Relaxed point defects in KSiS3Ba3 (I-43m)

Each is one defect in a periodic cell, named by the atoms that it adds and removes. Nearby atoms may have rearranged, and its site needn't be the most stable one. Unless it was free, the lattice is the bulk crystal's, which may come from another functional.

One S vacancy (Ba24K8S23Si8, net moment 0.5 μB), relaxed in r2SCAN:
63
Lattice="0 0 -12.8407 0 12.8407 0 12.8407 12.8407 -12.8407" pbc="T T T"
Si 12.008 13.728 -24.761
Ba 11.35 17.59 -24.175
S 11.15 20.642 -23.987
K 8.449 17.275 -21.262
S 11.506 17.511 -20.958
S 8.132 14.221 -20.948
Ba 11.238 14.31 -20.923
Ba 11.153 20.746 -20.774
S 11.109 11.109 -20.673
Si 7.282 18.41 -18.443
S 11.154 14.534 -17.87
Ba 11.203 17.737 -17.754
Ba 7.939 14.483 -17.721
Ba 11.324 11.324 -17.632
S 8.108 11.443 -17.573
S 11.443 20.949 -17.573
K 4.447 4.447 -17.285
K 8.405 8.405 -17.279
K 10.868 14.815 -14.815
Ba 4.905 7.943 -14.493
S 5.012 11.163 -14.543
S 7.815 14.527 -14.536
Ba 7.943 17.746 -14.493
S 11.163 17.852 -14.543
Ba 1.528 4.751 -14.35
Ba 8.055 11.319 -14.357
Ba 4.751 14.369 -14.35
Ba 11.319 20.896 -14.357
S 4.74 4.74 -14.244
S 8.109 8.109 -14.242
Si 0.897 0.897 -13.623
Si 12.02 12.02 -13.639
Si 0.887 12.008 -11.92
Ba 1.509 8.083 -11.351
S 4.72 8.129 -11.449
Ba 8.083 14.35 -11.351
S 8.129 17.56 -11.449
Ba 4.749 11.35 -11.335
Ba 4.921 4.921 -11.189
Ba 7.931 7.931 -11.192
S 1.71 5.034 -11.133
S 7.802 11.15 -11.147
S 5.034 14.551 -11.133
K 10.839 10.839 -10.866
K 2.003 2.003 -10.723
K 4.435 8.449 -8.422
S 1.38 8.132 -8.107
Ba 1.47 11.238 -8.082
S 4.671 11.506 -8.118
Ba 1.695 5.045 -7.939
Ba 7.905 11.153 -7.934
Ba 5.045 14.536 -7.939
Si 5.574 5.574 -7.325
Si 7.289 7.289 -7.315
Si 5.569 7.282 -5.603
S 1.694 11.154 -5.029
Ba 1.642 7.939 -4.88
Ba 4.896 11.203 -4.913
Ba 1.507 1.507 -4.777
S 1.411 4.703 -4.759
S 4.703 14.252 -4.759
K 1.975 10.868 -1.974
S 1.687 7.815 -1.695
